Relaxed surfaces of Pd5In2Cu2 (P4/mmm)

Miller indices refer to the conventional cell with roughly a = 8.6 Å, c = 3.7 Å. A slab's termination, or an adsorbate's site, needn't be the most stable one. Unless it was free, the lattice is the bulk crystal's, which may come from another functional.

A (301) slab (20 Cu, 20 In and 50 Pd atoms), relaxed in r2SCAN:
90
Lattice="8.702 0 0 0 13.9177 0 0 0 23.5443" pbc="T T F"
In 0 1.051 7.01
In 2.774 5.661 7.032
In 5.928 5.661 7.032
In 0 10.422 7.087
Pd 0 5.678 7.179
Pd 1.483 8.111 7.178
Pd 7.219 8.111 7.178
Pd 4.351 8.021 7.251
Cu 3.028 10.374 7.303
Cu 5.674 10.374 7.303
Pd 1.548 3.246 7.353
Pd 7.154 3.246 7.353
Pd 1.541 12.745 7.368
Pd 4.351 12.662 7.422
Pd 7.161 12.745 7.368
Cu 3.047 1.034 7.522
Cu 5.655 1.034 7.522
Pd 4.351 3.407 7.481
In 0 3.856 9.433
Pd 1.495 10.835 9.421
Pd 7.207 10.835 9.421
Pd 4.351 6.05 9.482
Pd 1.534 6.068 9.473
Pd 7.168 6.068 9.473
Pd 0 8.464 9.454
In 2.823 8.451 9.468
In 5.879 8.451 9.468
Pd 4.351 10.844 9.517
Cu 2.994 13.208 9.536
Cu 5.708 13.208 9.536
Pd 1.505 1.532 9.589
Pd 7.197 1.532 9.589
Cu 2.96 3.786 9.62
Cu 5.742 3.786 9.62
In 0 13.114 9.579
Pd 4.351 1.568 9.676
In 0 6.682 11.638
Cu 2.979 6.591 11.728
Cu 5.723 6.591 11.728
Pd 4.351 8.926 11.748
Cu 2.979 2.096 11.816
Cu 5.723 2.096 11.816
Pd 1.509 4.344 11.772
Pd 4.351 4.344 11.772
Pd 7.193 4.344 11.772
Pd 1.516 8.927 11.781
Pd 7.186 8.927 11.781
Pd 0 11.302 11.772
In 2.816 11.302 11.772
In 5.886 11.302 11.772
Pd 1.516 13.678 11.763
Pd 4.351 13.679 11.796
Pd 7.186 13.678 11.763
In 0 2.005 11.906
Cu 2.96 4.901 13.925
Cu 5.742 4.901 13.925
Pd 4.351 7.119 13.869
Pd 1.505 7.155 13.955
Pd 7.197 7.155 13.955
Cu 2.994 9.397 14.008
Cu 5.708 9.397 14.008
In 0 9.491 13.965
Pd 4.351 11.761 14.027
Pd 0 0.223 14.09
In 2.823 0.236 14.076
In 5.879 0.236 14.076
Pd 1.534 2.619 14.071
Pd 4.351 2.637 14.062
Pd 7.168 2.619 14.071
In 0 4.831 14.112
Pd 1.495 11.77 14.123
Pd 7.207 11.77 14.123
Cu 3.047 7.653 16.022
Cu 5.655 7.653 16.022
Pd 4.351 5.281 16.063
Pd 4.351 9.943 16.123
Pd 1.548 5.441 16.191
Pd 7.154 5.441 16.191
Pd 1.541 9.86 16.176
Pd 7.161 9.86 16.176
Cu 3.028 12.231 16.241
Cu 5.674 12.231 16.241
Pd 4.351 0.667 16.294
Pd 1.483 0.576 16.366
Pd 7.219 0.576 16.366
Pd 0 3.01 16.365
In 2.774 3.026 16.512
In 5.928 3.026 16.512
In 0 7.636 16.534
In 0 12.182 16.457

A (201) slab (16 Cu, 16 In and 40 Pd atoms), relaxed in r2SCAN with the first 27 atoms held:
72
Lattice="8.702 0 0 0 11.3208 0 0 0 25.3718" pbc="T T F"
In 0 2.449 10.802
Cu 2.996 2.329 10.903
Cu 5.706 2.329 10.903
Pd 1.534 4.61 11.359
Pd 4.351 4.613 11.357
Pd 7.168 4.61 11.359
Pd 0 6.948 11.769
In 2.839 6.948 11.769
In 5.863 6.948 11.769
Pd 1.534 9.285 12.179
Pd 4.351 9.282 12.181
Pd 7.168 9.285 12.179
Cu 2.996 0.246 12.636
Cu 5.706 0.246 12.636
In 0 0.125 12.736
Pd 1.531 2.445 13.161
Pd 4.351 2.445 13.161
Pd 7.171 2.445 13.161
In 0 4.765 13.585
Cu 2.996 4.644 13.686
Cu 5.706 4.644 13.686
Pd 1.534 6.926 14.142
Pd 4.351 6.929 14.14
Pd 7.168 6.926 14.142
Pd 0 9.263 14.552
In 2.839 9.263 14.552
In 5.863 9.263 14.552
In 0 7.041 7.205
In 0 0.211 7.798
Pd 1.528 9.31 7.783
Pd 4.351 9.277 7.833
Pd 7.174 9.31 7.783
Cu 3.013 0.112 8.253
Cu 5.689 0.112 8.253
Pd 1.527 2.276 8.602
Pd 7.175 2.276 8.602
Pd 4.351 2.372 8.703
Pd 0 4.689 8.846
In 2.802 4.631 8.856
In 5.9 4.631 8.856
Pd 4.351 6.92 9.424
Pd 1.54 6.952 9.405
Pd 7.162 6.952 9.405
Cu 2.984 9.232 9.942
Cu 5.718 9.232 9.942
In 0 9.146 9.981
Pd 1.501 0.13 10.389
Pd 4.351 0.125 10.439
Pd 7.201 0.13 10.389
Pd 1.541 0.267 14.986
Pd 4.351 0.275 14.997
Pd 7.161 0.267 14.986
Cu 2.957 2.516 15.383
Cu 5.745 2.516 15.383
In 0 2.411 15.519
Pd 4.351 4.701 15.798
Pd 1.502 4.694 15.908
Pd 7.2 4.694 15.908
Cu 3.009 6.831 16.457
Cu 5.693 6.831 16.457
In 0 6.835 16.564
Pd 4.351 9.126 16.809
Pd 1.5 9.034 16.853
Pd 7.202 9.034 16.853
Pd 0 0.053 17.294
In 2.762 0.03 17.497
In 5.94 0.03 17.497
Pd 4.351 2.232 17.53
Pd 1.541 2.413 17.636
Pd 7.161 2.413 17.636
Cu 3.087 4.47 17.899
Cu 5.615 4.47 17.899

A (100) slab (16 Cu, 16 In and 40 Pd atoms), relaxed in r2SCAN:
72
Lattice="7.2412 0 0 3.6206 8.702 0 0 0 31.7441" pbc="T T F"
Pd 0 0 7.286
In 7.241 2.891 7.344
In 3.621 5.811 7.344
Pd 1.883 1.567 8.719
Pd 5.358 1.567 8.719
Pd 5.504 7.135 8.719
Pd 8.979 7.135 8.719
Pd 1.81 4.351 8.78
Pd 5.431 4.351 8.78
In 0 0 9.941
In 3.621 0 9.971
Cu 3.621 3.006 10.15
Cu 7.241 3.006 10.19
Cu 3.621 5.696 10.19
Cu 7.241 5.696 10.15
Pd 1.807 1.527 11.511
Pd 5.434 1.527 11.511
Pd 5.428 7.175 11.511
Pd 9.055 7.175 11.511
Pd 1.81 4.351 11.56
Pd 5.431 4.351 11.56
Cu 3.621 2.996 12.886
Cu 7.241 2.998 12.886
Cu 3.621 5.704 12.886
Cu 7.241 5.706 12.886
In 0 0 13.002
In 3.621 0 13.004
Pd 1.81 1.525 14.332
Pd 5.431 1.525 14.332
Pd 5.431 7.177 14.332
Pd 9.051 7.177 14.332
Pd 1.81 4.351 14.362
Pd 5.431 4.351 14.362
Pd 0 0 15.876
Pd 3.621 0 15.868
In 3.621 2.831 15.874
In 7.241 2.831 15.87
In 3.621 5.871 15.87
In 7.241 5.871 15.874
Pd 1.81 1.525 17.412
Pd 5.431 1.525 17.412
Pd 1.81 4.351 17.382
Pd 5.431 4.351 17.382
Pd 5.431 7.177 17.412
Pd 9.051 7.177 17.412
In 0 0 18.74
In 3.621 0 18.742
Cu 3.621 2.998 18.858
Cu 7.241 2.996 18.858
Cu 3.621 5.706 18.858
Cu 7.241 5.704 18.858
Pd 1.813 1.527 20.233
Pd 5.428 1.527 20.233
Pd 1.81 4.351 20.184
Pd 5.431 4.351 20.184
Pd 5.434 7.175 20.233
Pd 9.048 7.175 20.233
Cu 3.621 3.006 21.554
Cu 7.241 3.006 21.594
Cu 3.621 5.696 21.594
Cu 7.241 5.696 21.554
In 0 0 21.774
In 3.621 0 21.803
Pd 1.737 1.567 23.025
Pd 5.504 1.567 23.025
Pd 1.81 4.351 22.964
Pd 5.431 4.351 22.964
Pd 5.358 7.135 23.025
Pd 9.124 7.135 23.025
In 3.621 2.891 24.4
In 7.241 5.811 24.4
Pd 3.621 0 24.458
